Relaxed crystal structures

V3Ni4As4 (Pm), relaxed in r2SCAN:
{"group": "Pm", "cell": {"a": 6.007, "b": 3.704, "c": 6.915, "beta": 90.89}, "sites": [["V", "1a", 0, 0, 0], ["V", "1a", 0.4902, 0, 0.1343], ["V", "1b", 0.5538, 0.5, 0.4947], ["Ni", "1a", 0.4009, 0, 0.7581], ["Ni", "1a", 0.8796, 0, 0.3747], ["Ni", "1b", 0.1792, 0.5, 0.252], ["Ni", "1b", 0.6608, 0.5, 0.8742], ["As", "1a", 0.2596, 0, 0.4463], ["As", "1a", 0.791, 0, 0.6941], ["As", "1b", 0.2678, 0.5, 0.921], ["As", "1b", 0.7862, 0.5, 0.1895]]}

HfMnNi6 (P63/mmc), relaxed in r2SCAN:
{"group": "P6_3/mmc", "cell": {"a": 5.148, "c": 8.32}, "sites": [["Hf", "2a", 0, 0, 0], ["Mn", "2c", "1/3", "2/3", 0.25], ["Ni", "6g", 0.5, 0, 0], ["Ni", "6h", 0.8224, 0.6448, 0.25]]}

NiGaF6 (R-3), relaxed in r2SCAN:
{"group": "R-3", "cell": {"a": 4.91, "c": 13.065}, "sites": [["Ni", "3a", 0, 0, 0], ["Ga", "3b", 0, 0, 0.5], ["F", "18f", -0.0006, 0.3716, 0.7502]]}
